Relaxed surfaces of SrPb2S3 (C2/m)

Miller indices refer to the conventional cell with roughly a = 7.3 Å, b = 12.7 Å, c = 7.3 Å, beta = 109.5°. A slab's termination, or an adsorbate's site, needn't be the most stable one. Unless it was free, the lattice is the bulk crystal's, which may come from another functional.

A (10-1) slab (16 Pb, 24 S and 8 Sr atoms), relaxed in r2SCAN+rVV10:
48
Lattice="8.4524 0 0 0 12.6678 0 0 0 24.3785" pbc="T T F"
Sr 0 2.141 7.74
Pb 4.166 6.334 7.73
Sr 0 10.527 7.74
S 2.058 0 7.833
S 6.394 0 7.838
Pb 4.217 2.173 7.848
S 2.111 4.209 7.773
S 6.337 4.189 7.789
Pb 0.05 6.334 7.769
S 2.111 8.459 7.773
S 6.337 8.478 7.789
Pb 4.217 10.494 7.848
S 0.026 6.334 10.489
S 4.192 6.334 10.466
Pb 2.022 0 10.576
Pb 6.434 0 10.584
S 0.002 2.116 10.629
S 4.209 2.141 10.616
Pb 6.35 4.233 10.575
Pb 6.35 8.434 10.575
S 4.209 10.527 10.616
S 0.002 10.552 10.629
Sr 2.1 4.231 10.699
Sr 2.1 8.437 10.699
Sr 4.228 2.103 13.679
S 6.327 4.218 13.75
S 6.327 8.449 13.75
Sr 4.228 10.565 13.679
Pb 8.431 2.101 13.803
S 2.12 4.193 13.763
Pb 4.306 6.334 13.802
Pb 8.347 6.334 13.794
S 2.12 8.475 13.763
Pb 8.431 10.567 13.803
S 2.137 0 13.912
S 6.303 0 13.89
Pb 2.112 4.161 16.531
S 4.271 6.334 16.546
S 8.387 6.334 16.54
Pb 2.112 8.507 16.531
Pb 2.163 0 16.649
Pb 6.279 0 16.609
S 4.218 2.125 16.606
S 8.444 2.145 16.59
Sr 6.329 4.193 16.639
Sr 6.329 8.475 16.639
S 4.218 10.543 16.606
S 8.444 10.523 16.59

A (131) slab (16 Pb, 24 S and 8 Sr atoms), relaxed in r2SCAN+rVV10:
48
Lattice="9.4485 0 0 3.7876 11.3333 0 0 0 24.3827" pbc="T T F"
Pb 8.877 3.262 7.74
Sr 3.31 5.186 7.726
S 8.077 0.464 7.785
Pb 5.195 1.518 7.763
S 2.386 2.38 7.784
S 6.096 4.192 7.777
S 9.962 6.199 7.78
S 4.224 8.022 7.834
Sr 10.871 9.017 7.757
Pb 5.157 10.926 7.84
Pb 7.15 7.111 7.851
S 8.043 9.815 7.88
S 5.202 1.417 10.489
S 8.944 3.298 10.468
Pb 2.348 2.419 10.58
S 3.325 5.205 10.611
Pb 9.987 6.147 10.585
S 7.081 7.048 10.624
Pb 4.192 7.993 10.575
S 10.872 8.99 10.645
Pb 8.104 9.926 10.601
S 5.181 10.895 10.612
Sr 8.019 0.48 10.711
Sr 6.129 4.232 10.702
S 2.364 2.343 13.738
Sr 7.107 7.102 13.68
Sr 5.217 10.853 13.672
S 8.055 0.438 13.771
Pb 5.133 1.407 13.782
Pb 9.045 3.341 13.807
S 6.155 4.285 13.759
Pb 3.249 5.186 13.798
S 9.911 6.129 13.771
Pb 10.888 8.914 13.803
S 4.292 8.035 13.914
S 8.034 9.916 13.894
Pb 8.079 0.407 16.543
S 5.193 1.519 16.503
S 9.012 3.311 16.548
Pb 6.086 4.222 16.531
Sr 2.365 2.316 16.626
S 3.274 5.134 16.603
S 7.14 7.141 16.605
Pb 4.36 8.071 16.642
S 10.85 8.953 16.599
Pb 8.041 9.815 16.619
S 5.159 10.869 16.598
Sr 9.926 6.148 16.656

A (001) slab (16 Pb, 24 S and 8 Sr atoms), relaxed in r2SCAN+rVV10:
48
Lattice="7.3143 0 0 0 12.6678 0 0 0 29.2089" pbc="T T F"
Pb 0.953 4.259 8.027
Pb 0.953 8.409 8.027
Pb 1.027 0 8.066
S 2.22 2.191 9.3
S 2.235 6.334 9.338
S 2.22 10.477 9.3
S 6.211 0 9.53
S 6.191 4.29 9.593
S 6.191 8.378 9.593
Sr 3.637 4.206 11.01
Sr 3.637 8.462 11.01
Pb 3.763 0 11.177
Sr 7.293 2.108 11.225
Pb 7.178 6.334 11.235
Sr 7.293 10.56 11.225
S 4.77 2.067 12.793
S 4.707 6.334 12.762
S 4.77 10.601 12.793
S 1.318 0 12.925
S 1.332 4.143 12.941
S 1.332 8.525 12.941
Pb 2.447 6.334 14.493
Pb 2.45 2.102 14.579
Pb 6.083 4.232 14.629
Pb 6.083 8.436 14.629
Pb 2.45 10.566 14.579
Pb 6.086 0 14.716
S 7.201 2.191 16.268
S 7.214 6.334 16.284
S 7.201 10.477 16.268
S 3.825 0 16.447
S 3.762 4.267 16.416
S 3.762 8.401 16.416
Pb 1.355 0 17.974
Sr 1.24 4.226 17.984
Pb 4.77 6.334 18.032
Sr 1.24 8.442 17.984
Sr 4.896 2.128 18.199
Sr 4.896 10.54 18.199
S 2.342 2.044 19.616
S 2.342 10.624 19.616
S 2.321 6.334 19.679
S 6.298 0 19.871
S 6.312 4.143 19.909
S 6.312 8.524 19.909
Pb 0.192 6.334 21.143
Pb 0.265 2.075 21.182
Pb 0.265 10.593 21.182

A (11-1) slab (8 Pb, 12 S and 4 Sr atoms), relaxed in r2SCAN+rVV10 with the first 10 atoms held:
24
Lattice="7.3139 0 0 2.4379 8.0932 0 0 0 26.2077" pbc="T T F"
Pb 6.702 0.192 11.302
Sr 7.924 4.238 11.303
S 1.821 1.672 12.208
S 3.043 5.706 12.193
Pb 4.266 3.136 13.104
Pb 5.485 7.183 13.104
S 5.489 0.567 14.015
S 6.711 4.601 14
Sr 7.922 2.035 14.905
Pb 9.143 6.081 14.906
Pb 7.128 2.316 7.888
S 1.91 3.714 8.725
S 3.143 8.025 8.738
Sr 4.191 5.402 9.529
Pb 3.007 1.27 9.665
S 5.649 2.842 10.114
S 6.6 6.768 10.639
S 3.149 3.497 15.579
S 4.143 7.588 16.036
Sr 4.232 0.94 16.607
Pb 5.632 4.822 16.586
S 6.604 2.312 17.512
S 7.883 6.539 17.455
Pb 2.63 7.99 18.272
